Relaxed structures from a DFT study of interstitial H in amorphous Ga-Zn oxide (Ga:Zn = 1:1)

They can include metastable forms and reference structures, such as a clean host or a free molecule. Learned potentials proposed many of the starting structures, and made any amorphous part.

A periodic cell (Ga36HO90Zn36, charge +1), relaxed in r2SCAN:
163
Lattice="12.613 0 0 0 12.613 0 0 0 12.613" pbc="T T T"
O 2.413 10.885 -0.001
O 10.32 0.681 0.171
Zn 6.198 6.922 0.241
O 4.483 8.722 0.278
O 0.054 7.46 0.526
O 8.56 10.951 0.635
O 6.49 1.173 0.838
Zn 6.818 3.074 0.831
O 0.813 3.18 1.075
O 6.969 8.568 1.078
O 3.93 0.169 1.247
Zn 9.088 5.216 1.159
Zn 3.858 2.124 1.255
O 11.121 5.131 1.302
Zn 8.923 8.711 1.348
O 8.54 3.445 1.446
Zn 0.37 1.34 1.501
Zn 9.479 1.802 1.573
Ga 4.371 5.228 1.621
Ga 12.063 11.023 1.668
O 5.267 3.658 1.924
Ga 5.6 0.043 2.038
Ga 4.12 8.227 2.024
Zn 2.571 11.559 2.006
O 0.782 12.229 2.041
O 2.7 5.333 2.203
Ga 0.553 7.859 2.239
O 5.383 6.711 2.307
O 11.321 2 2.429
O 8.662 6.711 2.382
Ga 8.8 11.507 2.401
Ga 1.832 3.805 2.486
Ga 11.498 3.809 2.546
O 2.375 8.094 2.603
O 12.463 9.519 2.729
O 10.675 11.585 2.669
O 2.795 2.306 2.846
O 6.833 11.569 2.822
O 8.845 0.68 3.05
Zn 6.696 9.656 3.038
O 8.753 9.662 3.052
O 4.801 9.438 3.169
Ga 7.045 6.813 3.358
Zn 10.397 6.395 3.452
O 12.337 6.768 3.504
O 5.296 1.084 3.614
O 0.41 4.024 3.632
Zn 10.861 0.581 3.761
Zn 5.887 3.643 3.761
O 10.259 4.406 3.855
O 2.916 11.251 3.917
Zn 7.242 0.832 4.13
Ga 3.768 1.85 4.361
O 6.85 5.33 4.424
Zn 2.288 7.858 4.543
O 7.036 8.265 4.504
Ga 12.2 10.114 4.494
Zn 8.493 4.125 4.583
Ga 0.502 5.551 4.684
Ga 4.175 10.222 4.719
O 7.276 2.691 4.825
Ga 8.961 8.943 4.775
O 12.431 11.963 4.863
O 9.667 7.242 5.021
O 4.454 3.452 5.117
Zn 1.74 12.178 5.106
O 2.152 6.071 5.186
O 10.55 9.935 5.206
O 0.767 8.972 5.363
O 2.533 1.228 5.492
O 10.55 1.637 5.548
Zn 10.858 3.557 5.641
O 3.438 8.858 5.833
O 5.583 10.65 5.799
O 7.741 12.581 5.841
Zn 3.317 4.806 6.032
O 12.18 4.874 6.113
Zn 6.374 5.735 6.315
Zn 11.895 0.319 6.445
Zn 6.008 2.691 6.359
Zn 6.579 8.949 6.43
O 8.368 9.661 6.445
O 9.274 4.565 6.459
Ga 9.124 0.906 6.561
Ga 9.336 6.426 6.613
Ga 6.189 12.101 6.735
Ga 1.831 9.448 6.762
O 5.234 1.078 6.936
Ga 9.948 10.447 6.877
O 1.815 11.231 6.971
O 7.659 6.929 7.131
Zn 2.444 1.913 7.248
O 4.554 5.911 7.217
O 10.243 12.206 7.335
O 2.382 3.789 7.393
O 6.508 4.148 7.49
Zn 4.021 7.768 7.57
O 0.519 1.046 7.689
Ga 12.016 5.375 7.848
O 10.768 6.742 7.798
O 8.552 1.873 7.981
Zn 8.37 3.798 8.041
O 2.224 8.418 8.228
O 5.691 8.605 8.15
O 10.983 9.773 8.209
Ga 1.546 12.255 8.476
O 5.981 11.888 8.591
O 3.024 0.672 8.719
O 11.324 3.888 8.695
Ga 5.095 4.748 8.695
Ga 4.852 0.851 8.803
O 0.882 5.898 8.816
Zn 12.342 2.211 9.005
Zn 7.123 7.423 8.972
Ga 10.717 8.157 8.997
Ga 2.01 4.383 9.056
O 4.803 2.868 9.161
Zn 5.687 10.143 9.382
Zn 9.098 0.989 9.531
Ga 1.202 7.61 9.542
Zn 11.361 11.329 9.461
H 3.248 10.448 9.613
O 6.28 5.792 9.743
O 9.012 7.843 9.702
O 0.649 11.433 9.81
O 11.029 0.921 9.866
O 3.5 5.091 9.885
O 1.254 3.002 9.989
O 8.78 4.162 9.965
O 12.189 8.241 10.127
O 3.915 10.405 10.311
Ga 10.594 4.239 10.376
O 9.808 10.962 10.516
O 4.954 0.829 10.844
O 6.78 9.252 10.794
Ga 7.261 4.732 10.867
Zn 8.709 9.451 10.872
O 8.12 0.427 11.044
Ga 4.618 2.743 10.972
O 2.371 7.606 10.969
O 10.996 5.862 11.155
Zn 9.354 6.843 11.408
Ga 2.973 5.93 11.484
Ga 11.463 1.442 11.595
O 11.47 3.25 11.613
O 6.241 3.404 11.602
Zn 2.982 9.244 11.745
Zn 0.882 11.734 11.738
Ga 6.51 0.348 11.809
Ga 1.337 3.079 11.861
O 1.322 5.084 11.883
Zn 3.892 11.957 11.92
O 0.621 1.106 12.036
Zn 11.752 8.829 12.006
Ga 9.383 11.94 11.991
O 3.26 2.891 12.18
O 7.818 5.893 12.236
O 9.826 8.464 12.326
Ga 12.276 5.725 12.537
O 4.504 5.883 12.508
Ga 6.129 9.651 12.476
O 12.011 10.667 12.501
O 5.735 11.4 12.459

A periodic cell (Ga36HO90Zn36, charge +1), relaxed in HSE06:
163
Lattice="12.613 0 0 0 12.613 0 0 0 12.613" pbc="T T T"
O 10.314 0.69 0.159
Zn 6.202 6.917 0.25
O 4.481 8.732 0.289
O 0.051 7.447 0.541
O 8.563 10.959 0.635
O 6.489 1.172 0.829
Zn 6.81 3.073 0.823
O 0.822 3.172 1.07
O 6.958 8.575 1.077
Zn 9.086 5.208 1.166
O 3.945 0.167 1.252
Zn 3.857 2.123 1.256
O 11.122 5.121 1.306
Zn 8.908 8.71 1.346
O 8.534 3.44 1.433
Zn 0.346 1.337 1.487
Zn 9.475 1.801 1.573
Ga 4.368 5.229 1.616
Ga 12.071 11.014 1.679
O 5.27 3.669 1.921
Ga 5.61 0.057 2.043
Ga 4.122 8.224 2.028
Zn 2.57 11.579 2.007
O 0.779 12.23 2.031
O 2.704 5.318 2.201
Ga 0.557 7.855 2.245
O 5.387 6.709 2.301
O 11.315 2.006 2.429
O 8.655 6.705 2.386
Ga 8.803 11.502 2.398
Ga 1.827 3.801 2.48
Ga 11.493 3.81 2.555
O 2.379 8.079 2.607
O 12.475 9.516 2.741
O 10.677 11.585 2.661
O 2.801 2.315 2.846
O 6.832 11.57 2.812
O 8.845 0.669 3.047
Zn 6.695 9.661 3.033
O 8.757 9.666 3.052
O 4.802 9.418 3.184
Ga 7.044 6.815 3.362
Zn 10.396 6.391 3.462
O 12.34 6.765 3.508
O 5.297 1.091 3.612
O 0.409 4.026 3.624
Zn 10.854 0.58 3.752
Zn 5.876 3.659 3.764
O 10.254 4.403 3.859
O 2.924 11.246 3.918
Zn 7.249 0.84 4.133
Ga 3.768 1.855 4.356
O 6.843 5.34 4.429
O 7.042 8.269 4.495
Ga 12.212 10.105 4.505
Zn 8.482 4.14 4.598
Zn 2.289 7.853 4.553
Ga 0.503 5.546 4.681
Ga 4.176 10.217 4.719
O 7.268 2.701 4.815
Ga 8.963 8.941 4.768
O 12.444 11.947 4.87
O 9.662 7.241 5.022
O 4.447 3.452 5.115
Zn 1.754 12.169 5.116
O 2.151 6.059 5.175
O 10.562 9.915 5.206
O 0.776 8.97 5.378
O 2.539 1.226 5.483
O 10.544 1.633 5.547
Zn 10.855 3.561 5.642
O 3.441 8.861 5.838
O 5.573 10.666 5.801
O 7.726 12.601 5.854
Zn 3.312 4.808 6.046
O 12.186 4.873 6.112
Zn 6 2.697 6.349
Zn 6.381 5.734 6.33
Zn 11.892 0.321 6.436
Zn 6.585 8.979 6.424
O 8.376 9.67 6.426
O 9.274 4.568 6.461
Ga 9.127 0.898 6.564
Ga 9.342 6.426 6.614
Ga 6.174 12.116 6.737
Ga 1.841 9.446 6.77
O 5.229 1.088 6.946
Ga 9.957 10.437 6.866
O 1.821 11.223 6.985
O 7.671 6.925 7.133
Zn 2.432 1.913 7.238
O 4.556 5.907 7.227
O 10.243 12.194 7.314
O 2.378 3.788 7.404
O 6.506 4.142 7.496
Zn 4.028 7.77 7.577
O 0.515 1.044 7.686
Ga 12.022 5.377 7.843
O 10.775 6.741 7.792
O 8.573 1.868 7.982
Zn 8.368 3.788 8.043
O 5.7 8.61 8.14
O 2.222 8.41 8.228
O 10.967 9.768 8.212
Ga 1.544 12.26 8.475
O 5.968 11.895 8.587
O 3.019 0.675 8.716
O 11.332 3.899 8.697
Ga 5.095 4.748 8.7
Ga 4.841 0.856 8.803
O 0.883 5.896 8.815
Zn 12.342 2.212 9.008
Zn 7.125 7.424 8.964
Ga 10.721 8.15 8.992
Ga 2.01 4.383 9.062
O 4.795 2.876 9.166
Zn 5.687 10.146 9.381
Zn 9.101 0.971 9.531
Ga 1.202 7.604 9.541
Zn 11.363 11.314 9.466
H 3.248 10.433 9.612
O 6.282 5.789 9.739
O 9.021 7.846 9.699
O 0.649 11.443 9.806
O 11.03 0.928 9.866
O 3.495 5.095 9.889
O 1.25 3.01 9.996
O 8.783 4.179 9.963
O 12.19 8.238 10.119
O 3.915 10.389 10.303
Ga 10.595 4.247 10.371
O 9.809 10.973 10.525
O 4.96 0.836 10.838
O 6.784 9.259 10.795
Ga 7.265 4.738 10.864
Zn 8.717 9.452 10.872
O 8.113 0.423 11.042
Ga 4.624 2.743 10.972
O 2.36 7.604 10.973
O 10.997 5.859 11.165
Zn 9.358 6.847 11.4
Ga 2.965 5.933 11.484
Ga 11.455 1.452 11.589
O 11.455 3.252 11.605
O 6.241 3.415 11.594
Zn 2.992 9.246 11.742
Zn 0.871 11.729 11.741
Ga 6.506 0.346 11.805
Ga 1.344 3.076 11.863
O 1.322 5.081 11.893
Zn 3.901 11.955 11.925
O 0.605 1.11 12.032
Zn 11.751 8.813 12.013
Ga 9.377 11.949 11.992
O 3.264 2.881 12.174
O 7.821 5.894 12.232
O 9.822 8.462 12.327
O 5.74 11.397 12.438
Ga 12.274 5.716 12.543
O 4.492 5.897 12.512
Ga 6.123 9.651 12.469
O 12.024 10.647 12.519
O 2.417 10.896 12.599

A periodic cell (Ga36HO90Zn36, charge +1), relaxed in r2SCAN:
163
Lattice="12.613 0 0 0 12.613 0 0 0 12.613" pbc="T T T"
O 4.564 8.713 0.04
O 10.432 0.654 0.121
O 2.571 10.433 0.201
Zn 6.065 6.981 0.375
O 12.599 7.439 0.529
O 8.627 10.943 0.612
O 6.414 1.192 0.824
Zn 6.74 3.111 0.864
O 6.998 8.634 1.049
O 0.824 3.152 1.085
Zn 9.053 5.268 1.111
O 3.861 0.113 1.218
Zn 3.915 2.11 1.284
O 8.511 3.484 1.313
O 11.101 5.11 1.274
Zn 8.956 8.688 1.322
Zn 0.181 1.341 1.427
Zn 9.444 1.849 1.353
Ga 3.439 9.255 1.48
Ga 4.356 5.277 1.726
Ga 11.961 11.01 1.782
O 0.771 12.2 1.802
Ga 5.594 12.537 1.949
O 5.169 3.587 1.959
O 5.722 6.413 2.245
Ga 0.442 7.879 2.242
O 11.223 2.058 2.364
O 8.752 6.745 2.377
O 2.266 8.179 2.45
Ga 8.753 11.486 2.391
Ga 1.837 3.66 2.537
O 2.739 5.197 2.463
Zn 2.51 12.215 2.531
Ga 11.476 3.85 2.554
O 8.689 0.743 2.84
O 12.324 9.504 2.81
O 6.825 11.476 2.779
O 10.633 11.709 2.787
O 2.716 2.061 2.87
Zn 6.572 9.541 2.856
O 4.596 9.704 2.852
O 8.798 9.654 3.021
Ga 7.134 6.764 3.378
Zn 10.388 6.415 3.486
O 12.325 6.72 3.509
O 5.21 0.913 3.588
Zn 10.524 0.794 3.691
O 0.39 3.962 3.654
Zn 5.865 3.757 3.76
O 10.237 4.412 3.875
Zn 7.154 0.85 4.028
O 2.851 11.35 4.174
Ga 3.775 1.779 4.409
Zn 2.425 7.756 4.358
O 6.959 8.311 4.409
O 6.913 5.326 4.518
Zn 8.485 4.089 4.622
Ga 12.247 10.035 4.62
Ga 4.191 10.21 4.606
Ga 0.522 5.515 4.683
Ga 8.93 8.982 4.748
O 7.223 2.679 4.779
O 9.562 7.241 5.021
O 4.438 3.417 5.083
O 0.016 11.782 5.116
O 2.154 6.063 5.211
O 0.846 8.852 5.341
O 10.56 9.889 5.26
O 10.403 1.649 5.474
O 2.541 1.262 5.609
Zn 1.851 12.121 5.637
O 7.663 0 5.748
Zn 10.816 3.568 5.651
O 3.528 8.765 5.682
O 5.553 10.632 5.747
Zn 3.28 4.738 6.029
O 12.215 4.796 6.124
Zn 5.99 2.693 6.337
Zn 11.743 0.268 6.359
Zn 6.384 5.694 6.372
Zn 6.549 8.948 6.392
O 8.338 9.685 6.43
Ga 9 0.93 6.537
O 9.251 4.55 6.507
H 0.498 2.269 6.614
Ga 9.282 6.422 6.624
Ga 1.951 9.303 6.695
Ga 6.133 12.103 6.658
O 5.191 1.088 6.932
Ga 9.932 10.431 6.908
O 7.614 6.966 7.139
O 0.3 1.557 7.242
O 4.548 5.819 7.208
O 2.054 11.012 7.304
O 10.13 12.223 7.303
Zn 2.637 1.786 7.435
O 2.395 3.68 7.4
O 6.525 4.091 7.526
Zn 4.059 7.665 7.547
O 10.769 6.748 7.746
Ga 11.96 5.334 7.844
O 8.585 1.784 8.072
Zn 8.379 3.709 8.116
O 5.639 8.627 8.134
O 2.263 8.244 8.161
O 11.032 9.802 8.222
O 6.042 11.896 8.525
O 11.247 3.876 8.705
Ga 5.096 4.711 8.716
O 3.105 0.547 8.811
Ga 4.951 0.847 8.844
O 0.845 5.811 8.803
Zn 12.347 2.236 8.985
Ga 2.012 4.333 9.042
Zn 7.087 7.473 8.982
Ga 10.735 8.151 8.956
Ga 2.389 11.488 9.077
O 4.781 2.839 9.166
Zn 5.563 10.201 9.318
Zn 9.278 0.547 9.387
Ga 1.191 7.519 9.483
O 9.021 7.88 9.646
Zn 11.675 11.16 9.6
O 11.245 0.762 9.745
O 6.239 5.826 9.729
O 3.487 5.044 9.891
O 1.265 2.949 9.982
O 8.734 4.249 9.987
O 12.205 8.22 10.089
O 0.903 11.257 10.127
O 3.747 10.683 10.171
Ga 10.536 4.212 10.399
O 9.89 11.055 10.415
O 6.816 9.399 10.67
O 5.048 0.825 10.834
Zn 8.762 9.519 10.766
Ga 7.219 4.81 10.905
O 2.349 7.528 10.906
O 8.192 0.396 11.026
Ga 4.635 2.716 10.99
O 10.969 5.838 11.16
Zn 3.16 9.187 11.286
Zn 9.332 6.866 11.365
Ga 11.559 1.351 11.472
Ga 2.948 5.875 11.499
O 11.435 3.154 11.553
O 6.211 3.46 11.617
Ga 6.58 0.36 11.8
Ga 1.373 3.018 11.871
O 1.296 5.036 11.887
O 0.687 1.066 12.037
Zn 11.754 8.802 11.993
Zn 3.914 11.801 12.003
Ga 9.453 11.923 11.981
Zn 0.992 11.607 12.11
O 3.268 2.828 12.189
O 7.782 5.996 12.229
O 9.808 8.513 12.243
Ga 6.209 9.663 12.381
Ga 12.258 5.698 12.529
O 5.788 11.419 12.539
O 4.4 5.855 12.585
O 11.963 10.62 12.606

A periodic cell (Ga36HO90Zn36, charge +1), relaxed in HSE06:
163
Lattice="12.613 0 0 0 12.613 0 0 0 12.613" pbc="T T T"
O 4.555 8.723 0.042
O 11.968 10.602 0.016
O 10.428 0.657 0.112
O 2.567 10.435 0.217
Zn 6.081 6.967 0.378
O 12.597 7.429 0.538
O 8.626 10.948 0.612
O 6.398 1.191 0.818
Zn 6.732 3.108 0.855
O 6.986 8.636 1.042
O 0.837 3.146 1.077
Zn 9.054 5.258 1.115
O 3.87 0.106 1.233
Zn 3.913 2.109 1.287
O 8.504 3.478 1.299
O 11.105 5.101 1.276
Zn 8.939 8.689 1.318
Zn 0.179 1.345 1.423
Zn 9.442 1.849 1.351
Ga 3.44 9.244 1.487
Ga 4.359 5.279 1.716
Ga 11.963 11.009 1.798
O 0.759 12.207 1.82
O 5.171 3.595 1.957
Ga 5.595 12.556 1.967
O 5.728 6.404 2.243
Ga 0.441 7.88 2.245
O 11.22 2.066 2.359
O 2.744 5.197 2.442
O 8.746 6.737 2.38
Ga 8.748 11.483 2.387
Ga 1.835 3.672 2.528
O 2.26 8.181 2.452
Zn 2.505 12.187 2.52
Ga 11.47 3.851 2.559
O 8.682 0.736 2.834
O 12.335 9.505 2.82
O 6.818 11.478 2.77
O 10.625 11.707 2.782
O 2.72 2.086 2.871
Zn 6.568 9.544 2.851
O 4.59 9.686 2.861
O 8.795 9.658 3.02
Ga 7.132 6.764 3.379
Zn 10.383 6.409 3.493
O 12.323 6.724 3.51
O 5.213 0.931 3.591
O 0.389 3.973 3.64
Zn 10.512 0.8 3.675
Zn 5.852 3.766 3.766
O 10.232 4.407 3.876
Zn 7.162 0.862 4.039
O 2.868 11.348 4.171
Ga 3.768 1.787 4.403
Zn 2.427 7.755 4.366
O 6.962 8.312 4.399
O 6.904 5.335 4.521
Zn 8.474 4.105 4.638
Ga 12.259 10.021 4.63
Ga 4.195 10.205 4.608
Ga 0.518 5.518 4.676
Ga 8.933 8.978 4.739
O 7.215 2.692 4.774
O 9.555 7.24 5.021
O 4.43 3.416 5.087
O 0.03 11.761 5.127
O 2.154 6.048 5.19
O 10.573 9.862 5.256
O 0.857 8.848 5.356
O 10.399 1.647 5.467
O 2.551 1.25 5.607
Zn 10.816 3.572 5.649
Zn 1.866 12.106 5.635
O 3.533 8.767 5.684
O 5.549 10.646 5.749
O 7.653 0.021 5.766
Zn 3.274 4.74 6.043
O 12.217 4.802 6.119
Zn 11.757 0.282 6.336
Zn 5.983 2.695 6.331
Zn 6.39 5.693 6.385
Zn 6.557 8.973 6.389
O 8.348 9.693 6.409
Ga 9.018 0.913 6.542
O 9.254 4.556 6.506
H 0.518 2.281 6.626
Ga 9.288 6.426 6.623
Ga 1.963 9.299 6.703
Ga 6.125 12.113 6.665
O 5.191 1.094 6.949
Ga 9.945 10.423 6.891
O 7.626 6.962 7.14
O 0.298 1.57 7.239
O 4.55 5.814 7.218
O 2.068 11.002 7.311
O 10.152 12.21 7.27
Zn 2.651 1.786 7.427
O 2.387 3.679 7.41
O 6.524 4.085 7.529
Zn 4.063 7.661 7.558
O 10.774 6.75 7.741
Ga 11.966 5.339 7.836
O 8.603 1.783 8.063
Zn 8.378 3.706 8.114
O 5.646 8.628 8.126
O 2.261 8.229 8.158
O 11.017 9.8 8.223
O 6.031 11.896 8.524
O 11.255 3.89 8.705
Ga 5.097 4.709 8.72
O 3.105 0.544 8.811
O 0.846 5.808 8.801
Ga 4.945 0.844 8.851
Zn 12.345 2.242 8.983
Zn 7.089 7.469 8.974
Ga 10.74 8.15 8.951
Ga 2.011 4.331 9.051
Ga 2.385 11.49 9.08
O 4.774 2.845 9.169
Zn 5.559 10.2 9.32
Zn 9.264 0.593 9.419
Ga 1.19 7.511 9.481
O 9.029 7.881 9.642
Zn 11.658 11.176 9.583
O 6.247 5.817 9.725
O 11.232 0.775 9.75
O 3.483 5.046 9.893
O 1.259 2.955 9.991
O 8.74 4.243 9.986
O 12.207 8.214 10.08
O 0.892 11.27 10.115
O 3.735 10.678 10.174
Ga 10.542 4.219 10.394
O 9.89 11.055 10.43
O 6.814 9.396 10.671
O 5.062 0.836 10.825
Zn 8.763 9.515 10.764
Ga 7.229 4.806 10.899
O 2.345 7.525 10.901
O 8.186 0.396 11.042
Ga 4.643 2.716 10.988
O 10.972 5.833 11.169
Zn 3.147 9.186 11.298
Zn 9.34 6.869 11.354
Ga 11.557 1.357 11.473
O 11.424 3.152 11.543
Ga 2.945 5.876 11.498
O 6.211 3.468 11.609
Ga 6.571 0.355 11.803
Ga 1.384 3.014 11.872
O 1.299 5.034 11.895
O 0.677 1.063 12.036
Zn 11.748 8.789 12
Zn 3.916 11.78 12.026
Ga 9.452 11.923 11.986
Zn 0.966 11.599 12.1
O 3.275 2.815 12.183
O 7.793 5.989 12.22
O 9.803 8.51 12.245
Ga 6.199 9.659 12.374
Ga 12.261 5.691 12.533
O 5.789 11.414 12.518
O 4.395 5.865 12.583

A periodic cell (Ga36HO90Zn36, charge +1), relaxed in r2SCAN:
163
Lattice="12.613 0 0 0 12.613 0 0 0 12.613" pbc="T T T"
O 4.562 8.716 0.038
O 10.395 0.672 0.12
O 2.575 10.453 0.211
Zn 6.084 6.974 0.377
O 12.598 7.443 0.522
O 8.617 10.949 0.607
O 6.442 1.186 0.803
Zn 6.728 3.104 0.871
O 0.841 3.154 1.071
Zn 9.054 5.265 1.115
O 6.993 8.633 1.061
O 3.851 0.133 1.222
Zn 3.855 2.112 1.273
O 11.1 5.109 1.275
Zn 8.957 8.684 1.33
Zn 0.196 1.35 1.429
Zn 9.433 1.856 1.374
O 8.489 3.491 1.358
Ga 3.447 9.252 1.475
Ga 4.366 5.274 1.717
Ga 11.965 11.015 1.771
O 0.774 12.206 1.8
Ga 5.608 12.532 1.91
O 5.139 3.565 1.966
O 5.756 6.375 2.245
Ga 0.442 7.889 2.233
O 11.232 2.061 2.363
O 2.745 5.231 2.448
O 8.768 6.752 2.375
O 2.269 8.187 2.441
Ga 8.76 11.49 2.384
Ga 1.818 3.715 2.519
Zn 2.518 12.106 2.492
Ga 11.464 3.853 2.565
O 12.338 9.516 2.803
O 6.828 11.483 2.777
O 10.641 11.707 2.778
O 8.707 0.739 2.852
O 2.659 2.095 2.909
Zn 6.576 9.55 2.868
O 4.594 9.715 2.855
O 8.801 9.661 3.022
Ga 7.159 6.766 3.382
O 5.236 0.927 3.541
Zn 10.396 6.416 3.494
O 12.329 6.739 3.504
Zn 10.556 0.783 3.7
Zn 5.919 3.8 3.738
O 0.388 3.992 3.651
O 10.255 4.418 3.896
Zn 7.166 0.841 4.021
O 2.856 11.357 4.186
Ga 3.843 1.865 4.291
Zn 2.437 7.765 4.344
O 6.964 8.31 4.408
O 6.955 5.33 4.526
Ga 12.261 10.063 4.608
Ga 4.199 10.21 4.617
Zn 8.522 4.067 4.656
Ga 0.521 5.543 4.688
Ga 8.949 8.997 4.748
O 7.23 2.677 4.766
O 9.573 7.256 5.024
O 4.462 3.449 5.058
O 0.031 11.823 5.075
O 2.167 6.072 5.195
O 0.855 8.87 5.328
O 10.576 9.909 5.256
O 10.416 1.657 5.466
Zn 10.895 3.543 5.676
O 3.538 8.758 5.679
Zn 1.838 12.098 5.66
O 7.695 12.604 5.735
O 3.01 1.077 5.78
O 5.568 10.618 5.758
Zn 3.294 4.765 6.03
O 12.203 4.863 6.125
H 3.888 0.896 6.292
Zn 6.011 2.692 6.322
Zn 11.798 0.289 6.413
Zn 6.399 5.697 6.373
Zn 6.571 8.917 6.393
O 8.343 9.705 6.423
Ga 9.032 0.934 6.52
O 9.278 4.55 6.516
Ga 9.299 6.423 6.621
Ga 1.958 9.282 6.693
Ga 6.217 12.051 6.681
O 5.235 1.043 6.89
Ga 9.943 10.445 6.906
O 7.627 6.975 7.132
O 4.568 5.833 7.207
O 0.36 1.382 7.335
O 2.084 10.991 7.293
O 10.13 12.23 7.309
O 2.479 3.715 7.424
Zn 2.194 1.835 7.544
O 6.529 4.086 7.512
Zn 4.073 7.673 7.559
O 10.764 6.758 7.765
Ga 11.955 5.341 7.858
O 8.546 1.788 8.037
Zn 8.392 3.717 8.114
O 5.655 8.633 8.145
O 2.268 8.23 8.16
O 11.037 9.812 8.22
O 6.039 11.912 8.54
O 3.091 0.559 8.736
O 11.241 3.873 8.703
Ga 5.094 4.698 8.704
Ga 4.916 0.865 8.824
O 0.84 5.821 8.816
Zn 12.302 2.185 8.9
Ga 2.006 4.351 9.05
Zn 7.096 7.462 8.982
Ga 10.731 8.17 8.963
Ga 2.373 11.512 9.063
O 4.826 2.821 9.169
Zn 5.558 10.208 9.329
Zn 9.236 0.585 9.374
Ga 1.189 7.528 9.492
Zn 11.651 11.217 9.578
O 6.25 5.808 9.716
O 9.014 7.883 9.653
O 11.173 0.767 9.781
O 3.5 5.024 9.904
O 1.24 2.95 9.951
O 8.74 4.22 9.998
O 12.204 8.224 10.094
O 0.891 11.273 10.11
O 3.733 10.698 10.163
Ga 10.549 4.207 10.4
O 9.896 11.023 10.436
O 6.806 9.416 10.686
O 5.009 0.812 10.839
Zn 8.752 9.513 10.784
Ga 7.222 4.796 10.903
O 2.362 7.534 10.903
O 8.166 0.37 10.997
Ga 4.629 2.717 10.99
O 10.969 5.839 11.155
Zn 3.16 9.201 11.284
Zn 9.334 6.862 11.365
Ga 11.537 1.369 11.482
Ga 2.954 5.878 11.5
O 11.458 3.175 11.574
O 6.203 3.458 11.626
Ga 6.562 0.356 11.778
Ga 1.344 3.025 11.84
O 1.295 5.045 11.877
O 0.669 1.069 12.032
Zn 11.746 8.81 11.987
Zn 3.902 11.823 11.988
Ga 9.442 11.927 11.97
Zn 0.979 11.618 12.084
O 3.249 2.831 12.175
O 7.785 5.985 12.227
O 9.805 8.503 12.255
Ga 6.206 9.671 12.398
Ga 12.255 5.702 12.526
O 4.411 5.86 12.582
O 11.968 10.623 12.6
O 5.77 11.426 12.561
